Relaxed structures from a DFT study of CF3 adsorbed on hydroxylated monoclinic HfO2(-111), with 2.3 terminal OH and 2.3 bridging OH per nm²

They can include metastable forms and reference structures, such as a clean host or a free molecule. Learned potentials proposed many of the starting structures, and made any amorphous part.

A slab (CF3H12Hf36O78, net moment 1 μB), relaxed in r2SCAN+rVV10 with the first 45 atoms held:
130
Lattice="11.8704 0 0 -4.9449 11.0328 0 0 0 28" pbc="T T F"
H 5.751 0.775 5.004
H 0.148 4.439 5
H 6.411 8.122 5.001
O 6.536 0.742 5.556
O 0.933 4.409 5.553
O 7.196 8.091 5.554
H 7.313 2.317 5.789
H 1.708 5.995 5.787
H -3.897 9.674 5.787
O 7.827 3.063 6.194
O 2.221 6.74 6.193
O -3.384 10.418 6.194
O 10.59 0.437 6.717
O 4.985 4.115 6.717
O -0.62 7.793 6.717
O 4.18 0.523 6.891
O -1.425 4.201 6.891
O 4.84 7.878 6.891
O 1.743 1.992 7.309
Hf 9.5 2.307 7.263
O 8.008 5.67 7.308
Hf 3.895 5.984 7.263
O 2.403 9.348 7.307
Hf -1.71 9.662 7.263
Hf 6.26 0.164 7.485
O 8.253 0.694 7.528
Hf 3.756 2.563 7.468
Hf 0.655 3.841 7.484
O 2.648 4.372 7.528
Hf -1.849 6.241 7.467
Hf 6.92 7.519 7.484
O -2.957 8.05 7.527
Hf 4.416 9.918 7.467
Hf 0.508 0.409 7.787
Hf 6.774 4.087 7.787
Hf 1.168 7.764 7.787
O 5.817 2.115 8.188
O 0.213 5.793 8.187
O 6.478 9.47 8.187
O -0.555 2.245 8.378
O 5.71 5.923 8.378
O 0.104 9.6 8.378
O 8.502 3.201 8.729
O 2.897 6.879 8.728
O -2.708 10.556 8.728
O 3.697 2.768 9.432
O -1.905 6.454 9.435
O 4.36 10.107 9.432
O 6.618 0.14 9.777
O 1.008 3.837 9.799
O 7.269 7.499 9.801
O 0.21 0.304 9.939
O 6.468 3.979 9.939
O 0.868 7.65 9.945
Hf 5.498 1.967 10.28
Hf -0.133 5.666 10.307
Hf 6.159 9.328 10.295
Hf -0.271 2.284 10.547
Hf 0.392 9.628 10.54
O 4.222 0.409 10.585
O -1.386 4.09 10.607
Hf 5.993 5.948 10.59
O 9.627 1.689 10.675
O 4.005 5.351 10.664
O 4.891 7.763 10.654
O -1.578 9.032 10.691
Hf -2.696 10.845 10.747
Hf 8.501 3.504 10.751
Hf 2.918 7.169 10.753
Hf 8.367 0.129 10.967
Hf 2.757 3.792 10.979
Hf -2.85 7.468 11.005
O 1.775 1.799 11.356
O 8.037 5.484 11.36
O 2.448 9.14 11.354
O 7.229 1.958 11.486
O 1.623 5.636 11.535
O -3.972 9.308 11.507
O 4.548 2.975 11.834
O 5.226 10.376 11.832
O -1.089 6.638 11.87
O -0.266 2.57 12.585
O 5.91 6.083 12.626
O 0.402 9.945 12.553
O 8.793 3.501 12.912
O -2.385 10.887 12.909
O 8.042 0.023 13.044
O 3.228 7.152 12.971
O 2.469 3.699 13.095
O -3.192 7.35 13.107
Hf 1.49 1.683 13.487
Hf 7.684 5.349 13.51
Hf 2.139 9.054 13.482
O 5.61 1.36 13.736
Hf 1.92 5.654 13.739
Hf 7.605 1.918 13.815
Hf 4.533 3.108 13.788
O -0.001 5.072 13.791
O 0.869 7.48 13.778
O 6.286 8.833 13.82
Hf -3.598 9.302 13.825
Hf 5.171 10.631 13.786
Hf -1.151 6.895 13.864
O 0.27 0.13 13.963
Hf -1.288 3.48 14.043
Hf -0.593 10.79 14.038
O 6.499 3.731 14.062
Hf 5.02 7.309 14.088
O 9.667 1.597 14.431
O -1.524 8.931 14.389
O -2.363 5.296 14.547
O 3.924 9.127 14.496
O 3.271 1.638 14.578
O 3.965 5.088 14.616
O 0.416 2.655 15.08
O 6.74 6.41 15.057
O 1.091 10.033 15.082
H 4.092 5.338 15.549
H 1.611 10.775 15.497
H 7.234 7.1 15.554
O 7.31 1.275 15.723
H 0.84 3.112 15.812
O -3.823 8.765 15.763
O 1.649 5.691 15.858
F -0.365 6.762 16.08
H 8.076 1.244 16.302
H -3.03 8.716 16.302
C 0.665 5.884 16.628
F -0.065 4.758 16.918
F 0.947 6.462 17.794

A slab (CF3H12Hf36O78, net moment 1 μB), relaxed in r2SCAN+rVV10 with the first 45 atoms held:
130
Lattice="11.8704 0 0 -4.9449 11.0328 0 0 0 28" pbc="T T F"
H 5.751 0.775 5.004
H 0.148 4.439 5
H 6.411 8.122 5.001
O 6.536 0.742 5.556
O 0.933 4.409 5.553
O 7.196 8.091 5.554
H 7.313 2.317 5.789
H 1.708 5.995 5.787
H -3.897 9.674 5.787
O 7.827 3.063 6.194
O 2.221 6.74 6.193
O -3.384 10.418 6.194
O 10.59 0.437 6.717
O 4.985 4.115 6.717
O -0.62 7.793 6.717
O 4.18 0.523 6.891
O -1.425 4.201 6.891
O 4.84 7.878 6.891
O 1.743 1.992 7.309
Hf 9.5 2.307 7.263
O 8.008 5.67 7.308
Hf 3.895 5.984 7.263
O 2.403 9.348 7.307
Hf -1.71 9.662 7.263
Hf 6.26 0.164 7.485
O 8.253 0.694 7.528
Hf 3.756 2.563 7.468
Hf 0.655 3.841 7.484
O 2.648 4.372 7.528
Hf -1.849 6.241 7.467
Hf 6.92 7.519 7.484
O -2.957 8.05 7.527
Hf 4.416 9.918 7.467
Hf 0.508 0.409 7.787
Hf 6.774 4.087 7.787
Hf 1.168 7.764 7.787
O 5.817 2.115 8.188
O 0.213 5.793 8.187
O 6.478 9.47 8.187
O -0.555 2.245 8.378
O 5.71 5.923 8.378
O 0.104 9.6 8.378
O 8.502 3.201 8.729
O 2.897 6.879 8.728
O -2.708 10.556 8.728
O 3.698 2.756 9.431
O -1.898 6.454 9.431
O 4.35 10.114 9.435
O 6.607 0.141 9.794
O 1.014 3.819 9.779
O 7.272 7.516 9.805
O 0.203 0.29 9.94
O 6.479 3.985 9.946
O 0.864 7.656 9.936
Hf 5.497 1.98 10.292
Hf -0.104 5.643 10.279
Hf 6.131 9.335 10.306
Hf -0.269 2.27 10.54
O 4.229 0.409 10.645
O -1.378 4.087 10.58
Hf 5.997 5.962 10.591
O 4.877 7.764 10.628
Hf 0.387 9.626 10.553
O 9.63 1.676 10.687
Hf 8.516 3.505 10.745
O 4.019 5.367 10.682
O -1.596 9.029 10.666
Hf -2.694 10.842 10.746
Hf 2.904 7.176 10.758
Hf 8.364 0.113 10.993
Hf 2.758 3.806 10.974
Hf -2.85 7.462 10.987
O 1.781 1.776 11.346
O 8.079 5.493 11.352
O 2.397 9.153 11.378
O 7.243 1.958 11.495
O 1.632 5.634 11.496
O -3.989 9.311 11.536
O 4.55 3.017 11.822
O -1.047 6.653 11.834
O 5.172 10.314 11.864
O -0.269 2.592 12.551
O 6.027 6.218 12.609
O 0.296 9.803 12.615
O 8.806 3.529 12.906
O -2.357 10.827 12.946
O 3.158 7.215 12.954
O 2.397 3.649 13.052
O -3.102 7.404 13.118
O 3.06 11.029 13.081
Hf 1.481 1.706 13.474
Hf 7.706 5.35 13.502
Hf 2.1 9.022 13.525
O 0.207 0.151 13.717
O 5.613 1.393 13.653
O 0.003 5.044 13.73
Hf -3.703 9.338 13.73
Hf 7.608 1.939 13.783
Hf 4.492 3.247 13.777
Hf 2.016 5.593 13.824
Hf -1.073 6.779 13.783
O 6.271 8.794 13.878
Hf 5.118 10.603 13.855
Hf -1.263 3.449 14.034
O 6.523 3.751 14.024
O 0.866 7.434 14.049
Hf -0.546 10.936 14.023
Hf 4.935 7.216 14.117
O 4.069 5.186 14.256
O 9.649 1.594 14.403
O 3.878 9.069 14.54
O 3.283 1.688 14.551
O -2.328 5.305 14.573
O -1.605 8.906 14.674
O 0.424 2.676 15.079
O 6.753 6.389 15.06
O 1.034 10.098 15.116
H 0.948 3.405 15.506
H 1.576 10.835 15.517
H -1.708 8.884 15.635
O 7.277 1.319 15.701
O 1.721 4.96 15.725
O -3.82 9.63 15.843
H 6.831 6.232 16.002
F 5.952 10.525 16.078
H 8.039 1.271 16.285
H 2.467 5.034 16.328
C 7.079 9.79 16.649
F 6.492 8.649 17.073
F -4.501 10.513 17.736

A slab (CF3H12Hf36O78, net moment 1 μB), relaxed in r2SCAN+rVV10 with the first 45 atoms held:
130
Lattice="11.8704 0 0 -4.9449 11.0328 0 0 0 28" pbc="T T F"
H 5.751 0.775 5.004
H 0.148 4.439 5
H 6.411 8.122 5.001
O 6.536 0.742 5.556
O 0.933 4.409 5.553
O 7.196 8.091 5.554
H 7.313 2.317 5.789
H 1.708 5.995 5.787
H -3.897 9.674 5.787
O 7.827 3.063 6.194
O 2.221 6.74 6.193
O -3.384 10.418 6.194
O 10.59 0.437 6.717
O 4.985 4.115 6.717
O -0.62 7.793 6.717
O 4.18 0.523 6.891
O -1.425 4.201 6.891
O 4.84 7.878 6.891
O 1.743 1.992 7.309
Hf 9.5 2.307 7.263
O 8.008 5.67 7.308
Hf 3.895 5.984 7.263
O 2.403 9.348 7.307
Hf -1.71 9.662 7.263
Hf 6.26 0.164 7.485
O 8.253 0.694 7.528
Hf 3.756 2.563 7.468
Hf 0.655 3.841 7.484
O 2.648 4.372 7.528
Hf -1.849 6.241 7.467
Hf 6.92 7.519 7.484
O -2.957 8.05 7.527
Hf 4.416 9.918 7.467
Hf 0.508 0.409 7.787
Hf 6.774 4.087 7.787
Hf 1.168 7.764 7.787
O 5.817 2.115 8.188
O 0.213 5.793 8.187
O 6.478 9.47 8.187
O -0.555 2.245 8.378
O 5.71 5.923 8.378
O 0.104 9.6 8.378
O 8.502 3.201 8.729
O 2.897 6.879 8.728
O -2.708 10.556 8.728
O 3.693 2.759 9.43
O -1.9 6.461 9.44
O 4.356 10.11 9.433
O 6.605 0.141 9.782
O 1.009 3.823 9.785
O 7.281 7.51 9.805
O 0.205 0.288 9.939
O 6.478 3.988 9.944
O 0.863 7.654 9.938
Hf 5.49 1.98 10.289
Hf -0.116 5.654 10.295
Hf 6.151 9.325 10.297
Hf -0.268 2.269 10.538
Hf 0.391 9.626 10.54
O 4.223 0.412 10.645
O -1.375 4.085 10.608
Hf 5.998 5.963 10.587
O 4.882 7.769 10.626
O 9.627 1.675 10.666
Hf 8.514 3.501 10.743
O 4.017 5.367 10.68
O -1.59 9.029 10.681
Hf 2.908 7.175 10.756
Hf -2.702 10.835 10.753
Hf 8.358 0.118 10.972
Hf 2.753 3.805 10.976
Hf -2.846 7.465 11.021
O 1.774 1.775 11.352
O 8.077 5.49 11.359
O 2.417 9.151 11.363
O 7.237 1.954 11.477
O 1.632 5.637 11.503
O -3.987 9.301 11.541
O 4.548 3.025 11.82
O 5.206 10.347 11.848
O -1.056 6.651 11.868
O -0.287 2.515 12.566
O 6.018 6.221 12.603
O 0.348 9.854 12.578
O 8.797 3.49 12.891
O 3.169 7.222 12.956
O -2.402 10.847 12.951
O 8.016 0.004 13.058
O 2.391 3.645 13.057
O -3.114 7.381 13.171
Hf 1.474 1.692 13.494
Hf 7.706 5.341 13.493
Hf 2.099 9.029 13.514
O 5.622 1.42 13.642
O 0.002 5.027 13.738
Hf 7.606 1.936 13.78
Hf 4.491 3.255 13.775
Hf 2.011 5.597 13.812
Hf -1.081 6.758 13.845
Hf -3.683 9.321 13.834
Hf 5.126 10.595 13.803
O 6.262 8.794 13.883
O 0.222 0.13 13.963
Hf -1.269 3.425 14.034
O 6.521 3.76 14.04
O 0.879 7.431 14.027
Hf -0.547 10.951 13.974
Hf 4.945 7.221 14.116
O 4.061 5.195 14.275
O 9.649 1.569 14.434
O 3.288 1.698 14.547
O 9.524 5.23 14.546
O -1.469 8.982 14.511
O 3.882 9.098 14.542
O 0.427 2.699 15.093
O 6.744 6.367 15.079
O 1.031 10.119 15.094
H 0.946 3.446 15.495
H -1.463 8.883 15.472
H 1.57 10.854 15.5
O 7.267 1.343 15.709
O 1.717 4.989 15.727
F -3.626 9.14 15.796
H 6.573 5.909 15.905
H 8.042 1.286 16.273
H 2.482 5.051 16.307
O -1.309 7.118 16.374
C -2.166 7.014 17.192
F 8.822 6.066 17.256
F -2.314 7.816 18.202
